Relaxed point defects in WS4B2 (P-6)

Each is one defect in a periodic cell, named by the atoms that it adds and removes. Nearby atoms may have rearranged, and its site needn't be the most stable one. Unless it was free, the lattice is the bulk crystal's, which may come from another functional.

One interstitial B atom (B43S84W21, charge +2, atomic moments summing to 0.8 μB), loosely relaxed in r2SCAN+rVV10:
148
Lattice="0 0 13.6322 12.291 7.0962 0 0 14.1924 0" pbc="T T T"
W 2.309 2.014 0.01
W 4.69 4.088 0.012
W 5.293 15.181 0.012
S 0.558 1.676 1.596
S 0.002 4.733 1.574
S 5.274 5.773 1.595
S 2.337 6.76 1.571
S 10.539 6.752 1.569
S 7.619 7.767 1.566
S 4.679 8.785 1.569
S 1.754 9.804 1.564
S 9.949 9.806 1.566
S 7.017 10.805 1.566
S 4.092 11.823 1.573
S 1.171 12.834 1.573
S 9.368 12.842 1.568
S 6.46 13.833 1.596
S 11.712 14.865 1.565
S 8.785 15.882 1.571
B 4.097 16.554 1.588
S 11.118 17.904 1.565
S 8.201 18.919 1.573
S 2.889 3.742 1.762
S 3.507 14.819 1.762
S 5.894 16.916 1.763
S 0.001 0 5.107
S 0.588 3.045 5.113
S 3.519 4.058 5.132
S 6.441 5.067 5.113
S 1.17 6.081 5.109
S 9.363 6.081 5.107
S 4.098 7.097 5.108
S 7.019 8.113 5.114
S 1.757 9.12 5.113
S 9.951 9.119 5.114
S 4.682 10.142 5.107
S 7.614 11.155 5.114
S 2.344 12.166 5.109
S 10.54 12.164 5.107
S 5.265 13.179 5.113
S 8.195 14.193 5.108
S 2.922 15.211 5.132
S 11.117 15.209 5.113
S 5.853 16.214 5.132
S 8.779 17.236 5.109
S 11.711 18.25 5.113
B -0.001 4.732 5.946
B 8.195 4.73 5.946
B 2.924 5.752 5.949
B 5.85 6.758 5.946
B 0.582 7.77 5.944
B 8.776 7.768 5.945
B 3.513 8.786 5.944
B 11.706 8.783 5.946
B 6.436 9.803 5.944
B 1.173 10.812 5.944
B 9.368 10.812 5.944
B 4.095 11.825 5.946
B 7.024 12.842 5.946
B 1.749 13.849 5.949
B 9.949 13.852 5.944
B 7.616 15.879 5.949
B 10.535 16.898 5.944
B 11.118 19.938 5.944
B 2.336 2.708 5.957
B 5.274 3.718 5.957
B 4.68 14.861 5.957
B 2.338 2.707 7.683
B 5.272 3.717 7.683
B -0.001 4.731 7.674
B 8.195 4.731 7.674
B 2.925 5.749 7.677
B 5.85 6.758 7.674
B 0.582 7.77 7.67
B 8.776 7.769 7.671
B 3.513 8.785 7.672
B 11.706 8.784 7.674
B 6.436 9.803 7.671
B 1.173 10.812 7.67
B 9.368 10.812 7.671
B 4.096 11.826 7.674
B 7.024 12.842 7.674
B 1.752 13.851 7.677
B 9.948 13.852 7.672
B 4.68 14.864 7.683
B 7.613 15.88 7.678
B 10.534 16.899 7.67
B 11.119 19.938 7.672
S -0.001 0 8.512
S 0.583 3.045 8.512
S 3.516 4.06 8.509
S 6.443 5.07 8.512
S 1.168 6.083 8.509
S 9.363 6.082 8.509
S 4.098 7.098 8.512
S 7.02 8.114 8.502
S 1.756 9.119 8.5
S 9.95 9.119 8.501
S 4.683 10.141 8.509
S 7.615 11.153 8.501
S 2.344 12.163 8.509
S 10.538 12.164 8.509
S 5.267 13.175 8.512
S 8.196 14.192 8.512
S 2.922 15.207 8.509
S 11.117 15.21 8.5
S 5.856 16.215 8.51
S 8.782 17.237 8.509
S 11.711 18.25 8.5
S 0.593 1.685 12.029
S 0.01 4.728 12.019
S 5.264 5.739 12.03
S 2.342 6.748 12.022
S 10.543 6.758 12.026
S 7.615 7.762 12.033
S 4.682 8.778 12.027
S 1.757 9.805 12.025
S 9.955 9.806 12.033
S 7.015 10.81 12.034
S 4.093 11.833 12.019
S 1.178 12.843 12.019
S 9.36 12.843 12.029
S 6.436 13.859 12.032
S 11.712 14.862 12.025
S 8.773 15.885 12.024
S 11.114 17.905 12.024
S 8.191 18.913 12.021
S 2.936 3.696 12.059
S 3.524 14.882 12.059
S 5.834 16.896 12.061
W 1.756 5.068 13.6
W 7.019 6.07 13.621
W 4.096 7.088 13.619
W 1.176 8.113 13.61
W 9.37 8.108 13.615
W 6.439 9.115 13.615
W 3.513 10.137 13.611
W 11.718 10.135 13.62
W 0.58 11.152 13.61
W 8.776 11.151 13.616
W 5.846 12.171 13.62
W 2.924 13.173 13.6
W 11.126 13.173 13.611
W 0.007 14.191 13.619
W 8.189 14.194 13.62
W 10.539 16.213 13.611
W 7.612 17.231 13.601
W 9.948 19.258 13.611

One interstitial B atom (B43S84W21, charge -2, atomic moments summing to 0.6 μB), loosely relaxed in r2SCAN+rVV10:
148
Lattice="0 0 13.6322 12.291 7.0962 0 0 14.1924 0" pbc="T T T"
W 2.335 1.996 0.018
W 4.67 4.03 0.009
W 1.747 5.049 0.009
W 4.091 7.07 0.001
W 3.51 10.114 0.001
W 11.703 10.113 0.002
W 2.923 13.15 0.008
W 5.264 15.186 0.009
W 12.286 21.267 0.001
S 0.573 1.661 1.595
S 2.916 3.694 1.599
S 5.258 5.724 1.587
S 2.339 6.736 1.588
S 10.531 6.737 1.582
S 7.61 7.743 1.581
S 4.679 8.761 1.586
S 1.747 9.783 1.579
S 9.944 9.782 1.578
S 7.013 10.783 1.578
S 4.093 11.799 1.594
S 12.28 11.805 1.59
S 1.161 12.814 1.59
S 9.357 12.816 1.583
S 6.438 13.83 1.589
S 3.512 14.838 1.598
S 11.705 14.84 1.576
S 8.773 15.855 1.582
S 5.85 16.881 1.584
S 11.105 17.881 1.58
S 8.191 18.9 1.582
S 0.387 3.07 4.979
S 6.551 5.142 4.98
S 5.946 16.196 5.009
S 0.035 0.023 5.103
S 1.161 6.059 5.109
S 9.414 6.099 5.074
S 4.071 7.085 5.12
S 6.983 8.126 5.099
S 1.767 9.131 5.119
S 9.878 9.1 5.079
S 4.673 10.165 5.146
S 7.573 11.166 5.133
S 10.494 12.187 5.085
S 8.202 14.163 5.104
S 11.12 15.206 5.094
S 8.827 17.239 5.073
S 11.755 18.267 5.103
S 3.571 4.089 5.161
S 2.386 12.21 5.161
S 5.268 13.232 5.243
S 2.941 15.307 5.202
B 5.562 3.717 5.815
B 5.843 6.759 5.907
B 0.577 7.763 5.925
B 8.738 7.767 5.914
B 11.66 8.824 5.883
B 9.34 10.806 5.916
B 12.23 11.78 5.896
B 9.932 13.842 5.932
B 7.671 15.851 5.91
B 10.57 16.91 5.915
B 8.249 18.954 5.891
B 11.161 19.966 5.923
B 2.905 5.727 5.988
B 3.512 8.779 5.957
B 6.42 9.806 5.964
B 1.204 10.835 5.957
B 4.115 11.851 6.037
B 7.018 12.844 6.014
B 1.776 13.907 5.994
B 4.696 14.978 5.984
B 2.806 2.734 6.274
B 4.142 3.161 7.483
B 5.734 3.65 7.478
B 8.233 4.757 7.622
B 5.84 6.73 7.631
B 8.738 7.746 7.636
B 0.547 7.782 7.647
B 11.618 8.771 7.613
B 9.341 10.778 7.641
B 12.209 11.813 7.627
B 4.489 15.623 7.554
B 7.711 15.814 7.637
B 10.561 16.916 7.64
B 11.143 19.953 7.649
B 2.825 5.736 7.718
B 3.514 8.746 7.683
B 6.425 9.782 7.689
B 1.204 10.825 7.683
B 7.003 12.802 7.744
B 9.937 13.835 7.656
B 1.762 13.87 7.717
B 2.115 2.729 7.83
B 4.154 11.824 7.765
S 6.491 5.086 8.438
S 0.368 3.031 8.502
S 1.075 6.11 8.481
S 9.394 6.08 8.469
S 4.078 7.048 8.503
S 12.275 7.11 8.492
S 6.995 8.075 8.478
S 1.75 9.104 8.492
S 9.895 9.078 8.457
S 4.665 10.073 8.532
S 7.643 11.104 8.506
S 2.355 12.166 8.545
S 10.504 12.155 8.475
S 8.245 14.162 8.514
S 11.108 15.224 8.473
S 6.077 16.261 8.474
S 8.832 17.242 8.457
S 11.733 18.259 8.482
S 2.854 15.246 8.586
S 5.342 13.012 8.676
S 3.145 4.105 8.762
S -0.001 4.705 12.045
S 5.256 5.718 12.046
S 2.339 6.728 12.046
S 10.535 6.739 12.043
S 7.608 7.744 12.042
S 4.676 8.76 12.047
S 1.75 9.784 12.049
S 9.949 9.781 12.045
S 7.008 10.786 12.045
S 4.088 11.803 12.046
S 1.166 12.819 12.049
S 9.357 12.817 12.038
S 6.433 13.837 12.049
S 11.707 14.839 12.043
S 8.77 15.857 12.039
S 11.109 17.882 12.042
S 8.188 18.899 12.038
S 0.585 1.664 12.05
S 2.915 3.684 12.076
S 3.51 14.843 12.064
S 5.84 16.876 12.051
W 7.018 6.057 13.629
W 1.169 8.087 13.629
W 9.36 8.087 13.628
W 6.436 9.091 13.629
W 0.571 11.131 13.63
W 8.769 11.132 13.626
W 5.841 12.141 13.63
W 11.114 13.151 13.627
W 8.191 14.165 13.629
W 10.531 16.193 13.626
W 7.601 17.209 13.628
W 9.942 19.236 13.626

One interstitial S atom (B42S85W21, charge +2), loosely relaxed in r2SCAN+rVV10:
148
Lattice="0 0 13.6322 12.291 7.0962 0 0 14.1924 0" pbc="T T T"
W 1.989 1.952 0.02
W 4.798 4.394 0.021
W 1.722 5.12 0.009
W 7.042 6.123 0.001
W 12.236 7.079 0.002
W 4.112 7.15 0.001
W 11.66 10.129 0
W 0.568 11.146 -0.001
W 5.882 12.127 -0.001
W 2.898 13.12 0.009
W 8.234 14.151 0
W 5.507 14.936 0.02
W 7.673 17.236 0.009
S 4.098 16.556 0.203
S 2.854 3.796 1.645
S 8.205 4.743 1.599
S 10.499 6.736 1.594
S 2.346 6.797 1.596
S 7.638 7.795 1.588
S 4.684 8.826 1.593
S 1.752 9.814 1.587
S 9.915 9.812 1.587
S 7.03 10.775 1.587
S 4.105 11.811 1.597
S 12.275 11.827 1.596
S 1.135 12.824 1.597
S 9.4 12.818 1.592
S 3.481 14.76 1.644
S 11.721 14.863 1.587
S 8.811 15.858 1.596
S 5.962 16.921 1.646
S 11.11 17.896 1.589
S 0.413 1.651 1.689
S 5.322 5.912 1.689
S 6.557 13.723 1.688
S 0.588 3.044 5.122
S 3.517 4.057 5.131
S 6.441 5.066 5.122
S 1.171 6.08 5.117
S 9.362 6.08 5.116
S 4.097 7.097 5.117
S 7.019 8.112 5.123
S 1.757 9.119 5.122
S 9.951 9.118 5.122
S 4.682 10.142 5.116
S 7.614 11.154 5.122
S 2.345 12.165 5.117
S 10.54 12.164 5.116
S 5.265 13.178 5.122
S 0.001 14.191 5.117
S 8.196 14.193 5.117
S 2.923 15.209 5.131
S 11.118 15.208 5.122
S 5.854 16.215 5.131
S 8.779 17.236 5.117
S 11.711 18.249 5.122
B 2.339 2.706 5.959
B 5.271 3.716 5.96
B 0 4.731 5.954
B 2.925 5.748 5.956
B 5.85 6.757 5.954
B 0.583 7.769 5.953
B 8.776 7.768 5.953
B 3.513 8.786 5.953
B 11.707 8.783 5.953
B 6.436 9.803 5.953
B 1.173 10.811 5.953
B 9.369 10.812 5.952
B 4.095 11.825 5.954
B 7.024 12.842 5.953
B 1.752 13.85 5.956
B 9.949 13.852 5.953
B 4.679 14.864 5.959
B 7.613 15.88 5.956
B 10.534 16.898 5.953
B 8.195 18.921 5.955
B 11.118 19.937 5.953
B 2.339 2.706 7.687
B 5.271 3.716 7.687
B 0 4.731 7.681
B 2.924 5.748 7.685
B 5.85 6.757 7.681
B 0.582 7.769 7.68
B 8.776 7.768 7.679
B 3.513 8.786 7.681
B 11.707 8.783 7.681
B 6.436 9.803 7.679
B 1.173 10.811 7.68
B 9.368 10.812 7.679
B 4.095 11.825 7.681
B 7.024 12.842 7.681
B 1.752 13.85 7.685
B 9.949 13.852 7.681
B 4.68 14.865 7.687
B 7.613 15.88 7.685
B 10.534 16.898 7.68
B 8.195 18.921 7.681
B 11.118 19.937 7.681
S -0.001 -0.001 8.519
S 0.585 3.044 8.517
S 3.516 4.058 8.516
S 6.443 5.068 8.517
S 1.169 6.082 8.519
S 9.362 6.08 8.517
S 4.098 7.098 8.519
S 7.02 8.113 8.509
S 1.756 9.119 8.51
S 9.95 9.118 8.509
S 4.683 10.141 8.517
S 7.615 11.153 8.509
S 2.344 12.163 8.519
S 10.539 12.163 8.517
S 5.266 13.176 8.517
S 8.197 14.192 8.519
S 2.923 15.207 8.516
S 11.118 15.209 8.51
S 5.855 16.215 8.516
S 8.781 17.236 8.519
S 11.711 18.249 8.51
S 0.449 1.656 11.954
S 0.001 4.73 12.04
S 5.31 5.878 11.956
S 10.506 6.734 12.03
S 2.345 6.781 12.043
S 7.635 7.787 12.031
S 4.679 8.82 12.029
S 1.751 9.814 12.04
S 9.924 9.811 12.031
S 7.025 10.781 12.03
S 4.097 11.825 12.039
S 1.149 12.83 12.043
S 9.398 12.826 12.028
S 6.535 13.751 11.953
S 11.722 14.864 12.039
S 8.8 15.868 12.042
S 11.111 17.896 12.039
S 8.197 18.922 12.039
S 2.886 3.761 12.079
S 3.494 14.808 12.078
S 5.915 16.91 12.078
W 1.176 8.126 13.631
W 9.369 8.115 13.625
W 6.443 9.115 13.624
W 3.509 10.149 13.629
W 8.771 11.15 13.623
W 11.134 13.173 13.628
W 10.548 16.206 13.631
W 9.94 19.249 13.63

One interstitial S atom (B42S85W21, charge -2), loosely relaxed in r2SCAN+rVV10:
148
Lattice="0 0 13.6322 12.291 7.0962 0 0 14.1924 0" pbc="T T T"
S 0.621 1.691 1.504
S 2.936 3.703 1.473
S 0.029 4.729 1.499
S 5.257 5.709 1.505
S 2.342 6.73 1.496
S 10.553 6.751 1.526
S 7.611 7.75 1.531
S 4.674 8.771 1.525
S 1.758 9.801 1.514
S 9.967 9.804 1.53
S 7.011 10.819 1.531
S 4.085 11.846 1.5
S 1.195 12.847 1.495
S 9.361 12.851 1.527
S 6.419 13.877 1.505
S 3.518 14.872 1.468
S 11.712 14.861 1.514
S 8.761 15.892 1.496
S 5.848 16.891 1.469
S 11.117 17.903 1.513
S 8.185 18.895 1.497
S 4.098 2.367 3.261
S 0.585 3.041 5.173
S 3.493 4.099 5.202
S 6.437 5.071 5.172
S 1.175 6.084 5.198
S 9.363 6.078 5.172
S 4.086 7.092 5.194
S 7.015 8.114 5.171
S 1.754 9.117 5.186
S 9.952 9.118 5.171
S 4.677 10.143 5.17
S 7.613 11.16 5.17
S 2.338 12.171 5.197
S 10.54 12.169 5.171
S 5.267 13.182 5.171
S 0.008 14.187 5.196
S 8.194 14.206 5.194
S 2.898 15.172 5.2
S 11.114 15.213 5.186
S 5.898 16.216 5.203
S 8.778 17.231 5.199
S 11.713 18.253 5.187
B 2.34 2.702 6.007
B 5.263 3.717 6.007
B 0.002 4.727 6.012
B 8.187 4.731 6.013
B 5.845 6.755 6.011
B 0.577 7.764 6.018
B 8.774 7.77 5.999
B 3.515 8.781 6.015
B 11.711 8.784 6.012
B 6.434 9.806 5.998
B 1.179 10.813 6.018
B 9.367 10.814 5.998
B 4.096 11.833 6.011
B 7.02 12.851 6.01
B 9.941 13.853 6.015
B 4.68 14.871 6.007
B 10.531 16.906 6.019
B 11.119 19.945 6.016
B 2.915 5.765 6.078
B 1.739 13.837 6.078
B 7.63 15.883 6.078
B 2.338 2.705 7.731
B 5.267 3.718 7.731
B 8.189 4.734 7.737
B 5.848 6.757 7.737
B 0.576 7.767 7.743
B 8.774 7.772 7.723
B 3.516 8.785 7.741
B 11.707 8.785 7.738
B 6.436 9.804 7.722
B 1.178 10.811 7.743
B 9.365 10.813 7.723
B 4.098 11.83 7.735
B 12.289 11.824 7.736
B 7.021 12.845 7.736
B 9.943 13.851 7.741
B 4.679 14.868 7.731
B 10.532 16.906 7.743
B 11.116 19.944 7.743
B 2.917 5.767 7.781
B 1.737 13.837 7.781
B 7.631 15.879 7.781
S 0.583 3.045 8.572
S 3.518 4.057 8.576
S 6.44 5.071 8.572
S 1.149 6.083 8.598
S 9.356 6.087 8.57
S 4.107 7.111 8.6
S 12.274 7.1 8.602
S 7.021 8.118 8.555
S 1.755 9.114 8.568
S 9.944 9.121 8.555
S 4.688 10.144 8.568
S 7.614 11.152 8.554
S 2.352 12.149 8.597
S 10.536 12.159 8.569
S 5.265 13.178 8.571
S 8.2 14.179 8.6
S 2.922 15.213 8.576
S 11.11 15.214 8.569
S 5.849 16.215 8.575
S 8.788 17.254 8.598
S 11.715 18.255 8.569
S 0.567 1.682 11.949
S 2.921 3.71 11.916
S 8.208 4.752 11.946
S 5.275 5.76 11.949
S 2.353 6.78 11.946
S 4.114 11.801 11.946
S 12.266 11.823 11.946
S 1.146 12.832 11.945
S 6.455 13.835 11.948
S 3.521 14.859 11.916
S 8.8 15.857 11.944
S 5.857 16.9 11.916
S 10.535 6.768 11.98
S 7.62 7.775 11.997
S 4.698 8.78 11.982
S 1.759 9.805 11.98
S 9.942 9.801 11.997
S 7.026 10.799 11.997
S 9.357 12.826 11.981
S 11.716 14.859 11.98
S 11.114 17.901 11.979
W 2.349 2.023 13.508
W 4.68 4.044 13.509
W 1.754 5.068 13.491
W 2.928 13.168 13.49
W 5.268 15.207 13.509
W 7.618 17.231 13.489
W 7.024 6.073 13.557
W 4.101 7.086 13.554
W 1.178 8.107 13.558
W 9.372 8.107 13.583
W 6.44 9.116 13.584
W 3.517 10.134 13.56
W 11.715 10.138 13.557
W 0.581 11.149 13.557
W 8.777 11.149 13.584
W 5.849 12.167 13.557
W 11.117 13.171 13.56
W 0.009 14.191 13.553
W 8.192 14.19 13.554
W 10.535 16.209 13.557
W 9.951 19.263 13.559

One interstitial S atom (B42S85W21, charge +1, atomic moments summing to 0.7 μB), loosely relaxed in r2SCAN+rVV10:
148
Lattice="0 0 13.6322 12.291 7.0962 0 0 14.1924 0" pbc="T T T"
W 1.703 5.138 0.009
W 2.892 13.095 0.008
W 7.698 17.245 0.009
W 2.027 1.965 0.134
W 4.786 4.357 0.134
W 5.48 14.964 0.134
S 4.097 2.365 0.793
S 1.744 9.812 1.52
S 11.723 14.871 1.52
S 11.116 17.892 1.52
S 8.249 4.77 1.571
S 10.495 6.735 1.551
S 2.329 6.843 1.563
S 7.644 7.806 1.554
S 4.684 8.83 1.552
S 9.903 9.811 1.553
S 7.036 10.765 1.553
S 4.105 11.761 1.569
S 12.231 11.851 1.57
S 1.104 12.786 1.563
S 9.403 12.816 1.553
S 8.86 15.851 1.563
S 0.37 1.643 1.711
S 5.339 5.953 1.712
S 6.585 13.689 1.713
S 2.723 3.941 1.765
S 3.419 14.578 1.762
S 6.151 16.959 1.763
S 0.592 3.044 5.125
S 3.522 4.053 5.145
S 6.439 5.062 5.124
S 1.173 6.077 5.113
S 9.362 6.079 5.111
S 4.097 7.094 5.115
S 7.019 8.111 5.117
S 1.758 9.119 5.112
S 9.953 9.118 5.117
S 4.682 10.142 5.111
S 7.613 11.155 5.117
S 2.346 12.169 5.113
S 10.541 12.163 5.111
S 5.263 13.182 5.125
S 0.004 14.192 5.115
S 8.194 14.194 5.115
S 2.924 15.215 5.145
S 11.117 15.207 5.112
S 5.848 16.212 5.145
S 8.775 17.235 5.113
S 11.71 18.25 5.112
B 0.583 7.768 5.943
B 8.776 7.767 5.947
B 3.513 8.785 5.947
B 6.436 9.802 5.947
B 1.174 10.812 5.943
B 9.368 10.812 5.947
B 9.948 13.852 5.947
B 10.533 16.897 5.943
B 11.119 19.938 5.947
B 2.34 2.707 5.975
B 5.272 3.714 5.975
B 0 4.731 5.953
B 2.926 5.746 5.959
B 5.85 6.755 5.952
B 11.708 8.783 5.952
B 4.095 11.826 5.953
B 7.023 12.843 5.952
B 1.753 13.852 5.959
B 4.678 14.864 5.975
B 7.61 15.879 5.96
B 8.194 18.921 5.953
B 2.339 2.706 7.7
B 5.271 3.715 7.7
B -0.001 4.731 7.679
B 2.925 5.746 7.687
B 5.85 6.756 7.679
B 0.582 7.768 7.668
B 8.776 7.768 7.672
B 3.513 8.784 7.674
B 11.707 8.783 7.679
B 6.436 9.802 7.672
B 1.174 10.811 7.668
B 9.368 10.811 7.672
B 4.096 11.825 7.679
B 7.023 12.842 7.679
B 1.754 13.851 7.687
B 9.948 13.852 7.674
B 4.679 14.864 7.7
B 7.611 15.88 7.687
B 10.533 16.899 7.668
B 8.195 18.922 7.679
B 11.12 19.938 7.674
S 0.58 3.045 8.521
S 3.515 4.06 8.53
S 6.446 5.071 8.521
S 1.166 6.084 8.515
S 9.364 6.081 8.511
S 4.098 7.099 8.517
S 12.289 7.094 8.517
S 7.021 8.114 8.503
S 1.755 9.118 8.498
S 9.949 9.118 8.503
S 4.683 10.139 8.511
S 7.615 11.152 8.503
S 2.343 12.159 8.515
S 10.538 12.164 8.511
S 5.268 13.171 8.521
S 8.197 14.191 8.517
S 2.922 15.205 8.53
S 11.117 15.21 8.498
S 5.858 16.215 8.53
S 8.784 17.237 8.515
S 11.713 18.248 8.498
S 0.538 1.68 11.99
S 0.012 4.715 12.016
S 8.177 4.727 12.013
S 5.285 5.79 11.99
S 2.361 6.754 12.012
S 10.531 6.757 11.989
S 7.626 7.769 12
S 4.686 8.788 11.99
S 1.759 9.815 11.971
S 9.944 9.814 12.001
S 7.014 10.8 12.001
S 4.105 11.843 12.015
S 9.366 12.836 11.991
S 1.165 12.858 12.01
S 6.471 13.817 11.989
S 11.719 14.855 11.972
S 8.767 15.867 12.012
S 11.105 17.902 11.97
S 2.933 3.708 12.215
S 3.518 14.877 12.215
S 5.844 16.896 12.215
W 7.037 6.118 13.623
W 4.116 7.134 13.619
W 12.247 7.089 13.618
W 1.175 8.13 13.563
W 9.37 8.116 13.584
W 6.443 9.113 13.584
W 3.512 10.136 13.573
W 11.669 10.127 13.623
W 0.564 11.143 13.562
W 8.769 11.151 13.585
W 5.879 12.135 13.623
W 11.121 13.177 13.574
W 8.22 14.156 13.62
W 10.552 16.205 13.563
W 9.95 19.258 13.572

W in place of one B atom (B41S84W22, charge +1, atomic moments summing to 1.7 μB), loosely relaxed in r2SCAN+rVV10:
147
Lattice="0 0 13.6322 12.291 7.0962 0 0 14.1924 0" pbc="T T T"
W 7.021 6.083 0.003
W 9.367 8.116 0
W 6.436 9.123 0.007
W 3.511 10.144 0.005
W 0.58 11.156 0
W 5.846 12.171 0
W 9.946 19.265 0
S 0.584 1.691 1.573
S 2.911 3.719 1.557
S 8.191 4.733 1.591
S 5.259 5.748 1.587
S 2.34 6.76 1.581
S 10.537 6.764 1.587
S 7.614 7.773 1.59
S 4.678 8.783 1.594
S 1.752 9.807 1.587
S 9.953 9.813 1.577
S 7.018 10.818 1.585
S 4.094 11.834 1.592
S 12.29 11.83 1.574
S 1.166 12.847 1.585
S 9.362 12.848 1.582
S 6.438 13.863 1.584
S 3.513 14.874 1.572
S 11.709 14.867 1.58
S 8.777 15.882 1.587
S 5.848 16.906 1.578
S 11.112 17.909 1.584
S 3.669 3.799 4.921
S 0.894 6.178 4.913
S 0.574 3.026 5.003
S 6.437 5.069 5.149
S 9.349 6.065 5.121
S 9.919 9.096 5.101
S 7.567 11.111 5.136
S 2.331 12.12 5.121
S 10.448 12.125 5.085
S 5.258 13.126 5.115
S 8.187 14.157 5.113
S 2.913 15.108 5.089
S 11.038 15.258 5.109
S 5.921 16.137 5.107
S 8.756 17.239 5.127
S 11.697 18.239 5.13
S 12.283 21.261 5.088
S 6.977 8.079 5.169
S 1.751 9.107 5.156
S 4.651 10.083 5.168
S 4.037 7.026 5.3
B 2.361 2.631 5.827
B 12.219 11.825 5.832
B 5.346 3.62 5.914
B 0.482 7.817 5.913
B 11.694 8.763 5.9
B 9.318 10.781 5.946
B 1.741 13.801 5.942
B 9.92 13.839 5.936
B 4.69 14.819 5.932
B 8.761 7.745 5.962
B 6.406 9.772 5.996
B 1.157 10.797 5.971
B 4.079 11.793 5.972
B 7.008 12.81 5.96
B 7.634 15.835 5.962
B 10.49 16.917 5.965
B 8.183 18.914 5.972
B 11.107 19.929 5.95
B 5.82 6.731 6.054
B 3.489 8.748 6.056
W 2.582 5.338 6.298
B 2.317 2.686 7.582
B 5.34 3.678 7.646
B 0.539 7.821 7.646
B 11.705 8.773 7.628
B 12.282 11.792 7.586
B 8.794 7.762 7.685
B 6.433 9.797 7.719
B 1.158 10.823 7.697
B 9.355 10.792 7.668
B 4.088 11.835 7.696
B 7.018 12.83 7.687
B 1.74 13.837 7.666
B 9.941 13.843 7.662
B 4.686 14.852 7.657
B 7.629 15.855 7.687
B 10.514 16.909 7.688
B 8.205 18.915 7.698
B 11.115 19.937 7.678
B 5.899 6.759 7.779
B 3.508 8.83 7.782
B 3.091 5.933 8.188
S 0.6 3.048 8.441
S 3.563 4.036 8.439
S 0 0.01 8.5
S 1.147 6.116 8.456
S 9.372 6.077 8.53
S 1.717 9.127 8.544
S 9.976 9.116 8.495
S 7.62 11.151 8.53
S 2.335 12.173 8.533
S 10.558 12.152 8.477
S 5.258 13.184 8.522
S 8.203 14.17 8.526
S 2.918 15.221 8.466
S 11.098 15.209 8.507
S 5.864 16.19 8.505
S 8.777 17.227 8.536
S 11.699 18.257 8.523
S 6.458 5.034 8.551
S 7.072 8.12 8.559
S 4.681 10.185 8.574
S 4.226 7.24 8.792
S 0.58 1.689 12.028
S 2.923 3.721 12.025
S 8.193 4.737 12.043
S 5.267 5.753 12.042
S 2.341 6.77 12.031
S 10.532 6.762 12.041
S 1.757 9.813 12.048
S 9.943 9.808 12.042
S 4.096 11.829 12.042
S 12.287 11.833 12.024
S 1.165 12.843 12.039
S 9.359 12.845 12.036
S 6.44 13.858 12.039
S 3.517 14.865 12.035
S 11.709 14.873 12.041
S 8.779 15.884 12.04
S 5.854 16.908 12.042
S 11.112 17.91 12.047
S 7.611 7.773 12.055
S 4.683 8.795 12.053
S 7.014 10.812 12.05
W 2.338 2.026 13.611
W 4.676 4.061 13.623
W 1.751 5.077 13.613
W 4.094 7.1 13.629
W 12.289 7.099 13.624
W 1.171 8.118 13.628
W 11.707 10.144 13.618
W 8.773 11.158 13.629
W 2.924 13.178 13.627
W 11.118 13.18 13.622
W 8.191 14.196 13.627
W 5.268 15.212 13.624
W 10.534 16.218 13.629
W 7.61 17.237 13.629
